Relaxed structures: Cmcm NbB(001) on Cmcm La3TaO7(001)

6 cells of NbB(001) on 2 of La3TaO7(001), with [3-10] along [1-10]; the film is strained by +2.2% and −4.5% in the plane and +0.6% along its normal. The learned potential PET-MAD placed the film on the substrate, for up to three pairs of terminations. DFT then relaxed up to 6 Å on each side of the interface, with the rest of the substrate held and the rest of the film rigid, and the same atoms of each slab alone.

The interface (48 B, 30 La, 48 Nb, 70 O and 10 Ta atoms), relaxed in r2SCAN+rVV10:
206
Lattice="6.7355 0 0 -1.6808 12.4866 0 0 0 44.8" pbc="T T F"
O 4.942 2.657 7.025
O 0.734 8.901 7.025
La 3.519 0.588 7.1
O 1.303 1.067 7.057
La 0.658 3.206 7.108
O 1.054 5.439 7.059
La -0.689 6.832 7.1
O 3.83 7.31 7.057
La 3.185 9.449 7.108
O 3.582 11.682 7.059
O 2.672 3.551 8.591
O 4.972 5.099 8.588
O 5.199 9.795 8.591
O 0.764 11.343 8.588
La 2.635 6.086 8.793
La -1.573 12.329 8.793
Ta 4.609 3.154 8.858
Ta 0.4 9.398 8.858
O 4.149 1.249 9.224
O -0.189 2.858 9.229
O -0.059 7.493 9.224
O 2.339 9.102 9.229
O 1.314 0.623 10.8
La 1.709 2.925 10.841
O 4.334 3.562 10.831
O 1.458 5.261 10.795
La 5.91 5.756 10.842
O 3.842 6.866 10.8
La 4.236 9.168 10.841
O 0.126 9.805 10.831
O 3.985 11.504 10.795
La 1.702 11.999 10.842
O 4.259 1.185 12.479
O -0.169 2.741 12.479
O 0.05 7.429 12.479
O 2.358 8.984 12.479
La 0 0 12.745
Ta 4.631 3.122 12.745
La 2.527 6.243 12.745
Ta 0.423 9.365 12.745
O 2.697 3.503 13.012
O 5.004 5.058 13.012
O 5.224 9.746 13.012
O 0.796 11.301 13.012
La 3.373 0.456 14.683
O 1.095 0.97 14.683
O 4.904 2.717 14.683
La 0.839 3.288 14.683
O 1.217 5.592 14.683
La -0.835 6.699 14.683
O 3.622 7.213 14.683
O 0.696 8.96 14.683
La 3.366 9.531 14.683
O 3.745 11.836 14.683
O 2.697 3.503 16.353
O 5.004 5.058 16.353
O 5.224 9.746 16.353
O 0.796 11.301 16.353
La 0 0 16.62
Ta 4.631 3.122 16.62
La 2.527 6.243 16.62
Ta 0.423 9.365 16.62
O 4.259 1.185 16.887
O -0.169 2.741 16.887
O 0.05 7.429 16.887
O 2.358 8.984 16.887
O 1.31 0.651 18.557
La 1.689 2.955 18.557
O 4.358 3.527 18.557
O 1.432 5.273 18.557
La 5.89 5.787 18.557
O 3.837 6.894 18.557
La 4.216 9.199 18.557
O 0.15 9.77 18.557
O 3.96 11.517 18.557
La 1.682 12.03 18.557
O 4.1 1.217 20.193
O -0.244 2.675 20.231
O 2.452 9.134 20.184
La 6.66 0.149 20.404
La 2.536 6.226 20.441
O 0.269 7.421 20.354
Ta 4.534 3.144 20.534
Ta 0.505 9.395 20.527
O 2.628 3.635 20.737
O 0.631 11.363 20.677
O 5.045 4.984 20.782
O 5.309 9.475 20.88
O 3.723 11.782 22.192
La 3.226 0.275 22.374
O 1.015 1.038 22.361
La 0.618 3.31 22.432
O 1.121 5.639 22.441
O 3.908 7.155 22.411
O 1.015 9.151 22.438
La 3.453 9.458 22.42
O 4.788 2.579 22.482
La -0.476 7.237 22.791
O 2.615 3.469 23.769
O 0.282 11.361 23.913
La 2.812 5.865 23.976
La 4.962 12.395 24.135
Ta 4.281 2.83 24.445
O -0.899 9.007 24.545
O 6.318 2.408 24.576
O 2.957 10.621 24.571
O 3.558 1.041 24.728
O 4.747 4.757 24.716
O 1.582 7.806 24.711
Ta 1.032 9.811 24.791
Nb 2.589 0.677 26.576
Nb -0.072 2.667 26.586
Nb -1.039 8.927 26.563
Nb 3.18 10.924 26.613
Nb 4.238 4.856 26.745
Nb 1.529 7.025 26.685
B 0.159 0.447 26.837
B 4.337 2.587 26.841
B 1.806 4.735 26.794
B 0.831 10.79 26.814
B -0.792 6.715 26.893
B 3.373 8.751 26.928
Nb 5.027 0.9 28.231
Nb 2.494 3.017 28.207
Nb -0.911 11.316 28.24
B 1.562 11.605 28.245
B 0.772 1.211 28.29
B 4.991 3.296 28.303
Nb -0.025 5.082 28.257
B 2.424 5.405 28.308
Nb 4.145 7.162 28.294
B -0.145 7.457 28.349
Nb 1.601 9.23 28.298
B 4.074 9.526 28.353
Nb 2.474 0.683 29.85
B 0.042 0.414 29.886
B 4.261 2.49 29.873
Nb -0.035 2.76 29.872
B 1.729 4.574 29.888
Nb 4.16 4.842 29.89
B -0.804 6.656 29.915
Nb 1.62 6.926 29.897
B 3.387 8.745 29.927
Nb -0.913 9.013 29.891
B 0.862 10.828 29.896
Nb 3.298 11.092 29.878
Nb 5.02 0.917 31.463
B 0.718 1.185 31.471
Nb 2.497 2.996 31.461
B 4.928 3.263 31.472
Nb -0.032 5.075 31.476
B 2.394 5.346 31.479
Nb 4.168 7.162 31.483
B -0.136 7.43 31.489
Nb 1.638 9.249 31.486
B 4.07 9.512 31.489
Nb -0.881 11.328 31.473
B 1.546 11.596 31.467
B 0.029 0.417 33.071
Nb 2.474 0.686 33.07
B 4.239 2.498 33.071
Nb -0.051 2.767 33.07
B 1.714 4.579 33.071
Nb 4.159 4.848 33.07
B -0.812 6.66 33.071
Nb 1.634 6.929 33.07
B 3.398 8.741 33.071
Nb -0.891 9.01 33.07
B 0.873 10.822 33.071
Nb 3.319 11.091 33.07
Nb 4.998 0.918 34.669
B 0.706 1.184 34.651
Nb 2.472 2.999 34.669
B 4.916 3.265 34.651
Nb -0.053 5.08 34.669
B 2.391 5.346 34.651
Nb 4.157 7.161 34.669
B -0.134 7.427 34.651
Nb 1.632 9.242 34.669
B 4.076 9.508 34.651
Nb -0.893 11.323 34.669
B 1.55 11.589 34.651
B 0.017 0.398 36.238
B 4.228 2.479 36.238
B 1.702 4.56 36.238
B -0.823 6.641 36.238
B 3.387 8.722 36.238
B 0.862 10.803 36.238
Nb 2.483 0.692 36.291
Nb -0.042 2.774 36.291
Nb 4.168 4.855 36.291
Nb 1.643 6.936 36.291
Nb -0.882 9.017 36.291
Nb 3.328 11.098 36.291
B 0.651 1.124 37.734
B 4.861 3.205 37.734
B 2.336 5.286 37.734
B -0.189 7.368 37.734
B 4.021 9.449 37.734
B 1.496 11.53 37.734
Nb 5.059 0.965 37.824
Nb 2.534 3.046 37.824
Nb 0.008 5.127 37.824
Nb 4.219 7.208 37.824
Nb 1.693 9.289 37.824
Nb -0.832 11.37 37.824

The strained slab of Cmcm NbB(001) alone (48 B and 48 Nb atoms), relaxed in r2SCAN+rVV10:
96
Lattice="6.7355 0 0 -1.6808 12.4866 0 0 0 25.6" pbc="T T F"
B 0.114 0.468 7.349
Nb 2.465 0.637 7.273
B 4.324 2.549 7.349
Nb -0.061 2.718 7.273
B 1.799 4.63 7.349
Nb 4.15 4.799 7.273
B -0.727 6.711 7.349
Nb 1.624 6.88 7.273
B 3.483 8.792 7.349
Nb -0.901 8.961 7.273
B 0.958 10.874 7.349
Nb 3.309 11.042 7.273
Nb 5.036 0.898 8.78
B 0.758 1.2 8.843
Nb 2.511 2.979 8.78
B 4.968 3.281 8.843
Nb -0.014 5.06 8.78
B 2.443 5.362 8.843
Nb 4.196 7.141 8.78
B -0.083 7.443 8.843
Nb 1.671 9.223 8.78
B 4.128 9.524 8.843
Nb -0.855 11.304 8.78
B 1.602 11.605 8.843
B 0.068 0.406 10.418
Nb 2.497 0.673 10.406
B 4.278 2.487 10.418
Nb -0.029 2.754 10.406
B 1.753 4.568 10.418
Nb 4.181 4.835 10.406
B -0.772 6.649 10.418
Nb 1.656 6.917 10.406
B 3.438 8.731 10.418
Nb -0.869 8.998 10.406
B 0.913 10.812 10.418
Nb 3.341 11.079 10.406
Nb 5.046 0.912 11.997
B 0.74 1.179 12.01
Nb 2.521 2.993 11.997
B 4.951 3.26 12.01
Nb -0.005 5.074 11.997
B 2.425 5.341 12.01
Nb 4.206 7.156 11.997
B -0.1 7.422 12.01
Nb 1.68 9.237 11.997
B 4.11 9.504 12.01
Nb -0.845 11.318 11.997
B 1.585 11.585 12.01
B 0.062 0.41 13.596
Nb 2.508 0.679 13.596
B 4.272 2.491 13.596
Nb -0.017 2.761 13.596
B 1.747 4.572 13.596
Nb 4.193 4.842 13.596
B -0.778 6.654 13.596
Nb 1.667 6.923 13.596
B 3.432 8.735 13.596
Nb -0.858 9.004 13.596
B 0.907 10.816 13.596
Nb 3.352 11.085 13.596
Nb 5.031 0.912 15.195
B 0.739 1.177 15.176
Nb 2.506 2.993 15.195
B 4.95 3.259 15.176
Nb -0.019 5.074 15.195
B 2.424 5.34 15.176
Nb 4.191 7.155 15.195
B -0.101 7.421 15.176
Nb 1.665 9.236 15.195
B 4.109 9.502 15.176
Nb -0.86 11.317 15.195
B 1.584 11.583 15.176
B 0.051 0.391 16.763
Nb 2.517 0.686 16.816
B 4.261 2.472 16.763
Nb -0.009 2.767 16.816
B 1.736 4.553 16.763
Nb 4.202 4.848 16.816
B -0.79 6.635 16.763
Nb 1.676 6.929 16.816
B 3.42 8.716 16.763
Nb -0.849 9.011 16.816
B 0.895 10.797 16.763
Nb 3.361 11.092 16.816
Nb 5.092 0.958 18.35
B 0.685 1.118 18.259
Nb 2.567 3.039 18.35
B 4.895 3.199 18.259
Nb 0.042 5.12 18.35
B 2.369 5.28 18.259
Nb 4.252 7.202 18.35
B -0.156 7.361 18.259
Nb 1.727 9.283 18.35
B 4.054 9.442 18.259
Nb -0.799 11.364 18.35
B 1.529 11.524 18.259

The interface (48 B, 30 La, 48 Nb, 70 O and 10 Ta atoms), relaxed in r2SCAN+rVV10:
206
Lattice="6.7355 0 0 -1.6808 12.4866 0 0 0 44.8" pbc="T T F"
O 4.205 1.31 6.893
O -0.269 2.835 6.904
O -0.003 7.553 6.893
O 2.258 9.078 6.904
La 2.646 6.072 7.195
La -1.562 12.315 7.195
Ta 4.634 3.112 7.306
O 2.695 3.694 7.321
O 4.831 5.125 7.328
Ta 0.426 9.355 7.306
O 5.222 9.938 7.321
O 0.623 11.368 7.328
La 3.385 0.312 8.916
La 0.971 3.225 8.917
La -0.823 6.555 8.916
La 3.499 9.468 8.917
O 1.088 0.894 8.993
O 1.298 5.574 8.988
O 3.616 7.137 8.993
O 3.825 11.818 8.988
O 4.884 2.718 9.113
O 0.676 8.962 9.113
O 2.713 3.517 10.759
O 4.992 5.045 10.754
O 5.24 9.76 10.759
O 0.784 11.288 10.754
La 2.553 6.205 11.004
La -1.655 12.448 11.004
Ta 4.653 3.091 11.058
Ta 0.445 9.334 11.058
O 4.268 1.169 11.262
O -0.157 2.725 11.256
O 0.06 7.412 11.262
O 2.37 8.969 11.256
O 1.31 0.651 12.944
La 1.689 2.955 12.944
O 4.358 3.527 12.944
O 1.432 5.273 12.944
La 5.89 5.787 12.944
O 3.837 6.894 12.944
La 4.216 9.199 12.944
O 0.15 9.77 12.944
O 3.96 11.517 12.944
La 1.682 12.03 12.944
O 4.259 1.185 14.614
O -0.169 2.741 14.614
O 0.05 7.429 14.614
O 2.358 8.984 14.614
La 0 0 14.881
Ta 4.631 3.122 14.881
La 2.527 6.243 14.881
Ta 0.423 9.365 14.881
O 2.697 3.503 15.148
O 5.004 5.058 15.148
O 5.224 9.746 15.148
O 0.796 11.301 15.148
La 3.373 0.456 16.818
O 1.095 0.97 16.818
O 4.904 2.717 16.818
La 0.839 3.288 16.818
O 1.217 5.592 16.818
La -0.835 6.699 16.818
O 3.622 7.213 16.818
O 0.696 8.96 16.818
La 3.366 9.531 16.818
O 3.745 11.836 16.818
O 2.697 3.503 18.489
O 5.004 5.058 18.489
O 5.224 9.746 18.489
O 0.796 11.301 18.489
La 0 0 18.756
Ta 4.631 3.122 18.756
La 2.527 6.243 18.756
Ta 0.423 9.365 18.756
O 4.259 1.185 19.022
O -0.169 2.741 19.022
O 0.05 7.429 19.022
O 2.358 8.984 19.022
O 1.284 0.709 20.528
O 3.974 11.503 20.587
La 1.734 2.957 20.695
O 4.322 3.601 20.719
O 1.417 5.287 20.705
La 5.877 5.714 20.682
La 4.26 9.191 20.67
O 0.143 9.706 20.698
La 1.679 12.044 20.686
O 3.853 6.879 20.805
O 3.461 1.533 22.173
O 2.432 9.193 22.267
La 6.653 0.154 22.413
O 6.3 2.603 22.398
O 0.439 7.417 22.503
O 0.33 11.427 22.617
La 2.523 6.244 22.714
Ta 0.581 9.485 22.654
Ta 4.339 3.149 22.767
O 2.502 3.827 23.049
O 4.933 5.076 22.986
O 5.372 9.214 23.014
O 3.069 11.763 23.266
La -0.936 6.993 24.281
La 3.056 0.233 24.389
La 3.613 9.921 24.45
O 4.621 2.373 24.573
La 0.355 3.031 24.586
O 1.079 9.773 24.573
O 3.547 7.532 24.653
O 0.563 0.289 24.766
O 0.545 5.28 25.044
Nb -1.421 12.129 26.645
Nb 3.515 7.654 26.74
Nb 0.99 9.815 26.654
Nb 4.493 1.786 26.765
B 2.922 11.883 26.816
B 2.123 1.545 26.907
Nb -0.471 5.623 26.907
B 5.392 9.764 26.866
Nb 2.005 3.826 26.965
B 3.838 5.484 27.01
B 1.206 7.59 26.994
B -0.439 3.424 27.095
B 5.259 0.098 28.332
Nb -0.593 8.093 28.339
Nb 3.62 10.194 28.278
B -0.651 10.492 28.342
Nb 1.135 12.286 28.276
Nb 0.336 1.84 28.398
B 2.771 2.166 28.438
B 1.894 8.405 28.415
Nb 4.507 3.93 28.478
B 0.228 4.2 28.526
Nb 1.984 6.028 28.479
B 4.449 6.302 28.471
Nb 1.097 9.969 29.944
Nb -1.415 12.031 29.946
B 2.074 1.348 30.006
Nb 4.495 1.613 29.995
Nb 1.98 3.699 30.043
Nb -0.563 5.799 30.041
B 1.197 7.628 30.025
Nb 3.637 7.893 29.991
B 5.402 9.688 29.969
B 2.888 11.757 29.956
B -0.454 3.441 30.065
B 3.75 5.542 30.061
B 5.258 0.048 31.579
Nb 0.306 1.851 31.595
B 2.735 2.121 31.606
Nb 4.507 3.945 31.614
B 0.203 4.208 31.626
Nb 1.98 6.041 31.606
B 4.41 6.305 31.612
Nb -0.55 8.126 31.585
B 1.88 8.393 31.589
Nb 3.664 10.198 31.568
B -0.644 10.468 31.571
Nb 1.147 12.263 31.57
B 2.047 1.366 33.188
Nb 4.493 1.635 33.187
B 6.257 3.447 33.188
Nb 1.968 3.716 33.187
B 3.732 5.528 33.188
Nb -0.557 5.797 33.187
B 1.207 7.609 33.188
Nb 3.653 7.878 33.187
B 5.417 9.69 33.188
Nb 1.127 9.959 33.187
B 2.892 11.771 33.188
Nb -1.398 12.041 33.187
B 5.25 0.052 34.768
Nb 0.281 1.867 34.786
B 2.725 2.133 34.768
Nb 4.491 3.948 34.786
B 0.199 4.214 34.768
Nb 1.966 6.029 34.786
B 4.41 6.295 34.768
Nb -0.559 8.111 34.786
B 1.884 8.376 34.768
Nb 3.651 10.192 34.786
B -0.641 10.457 34.768
Nb 1.125 12.273 34.786
B 2.036 1.347 36.355
Nb 4.502 1.642 36.407
B 6.246 3.428 36.355
Nb 1.977 3.723 36.407
B 3.721 5.509 36.355
Nb -0.549 5.804 36.407
B 1.196 7.59 36.355
Nb 3.662 7.885 36.407
B 5.406 9.671 36.355
Nb 1.136 9.966 36.407
B 2.88 11.752 36.355
Nb -1.389 12.047 36.407
Nb 0.342 1.914 37.941
B 2.67 2.073 37.851
Nb 4.552 3.995 37.941
B 0.145 4.155 37.851
Nb 2.027 6.076 37.941
B 4.355 6.236 37.851
Nb -0.498 8.157 37.941
B 1.829 8.317 37.851
Nb 3.712 10.238 37.941
B -0.696 10.398 37.851
Nb 1.187 12.319 37.941
B 3.514 12.479 37.851
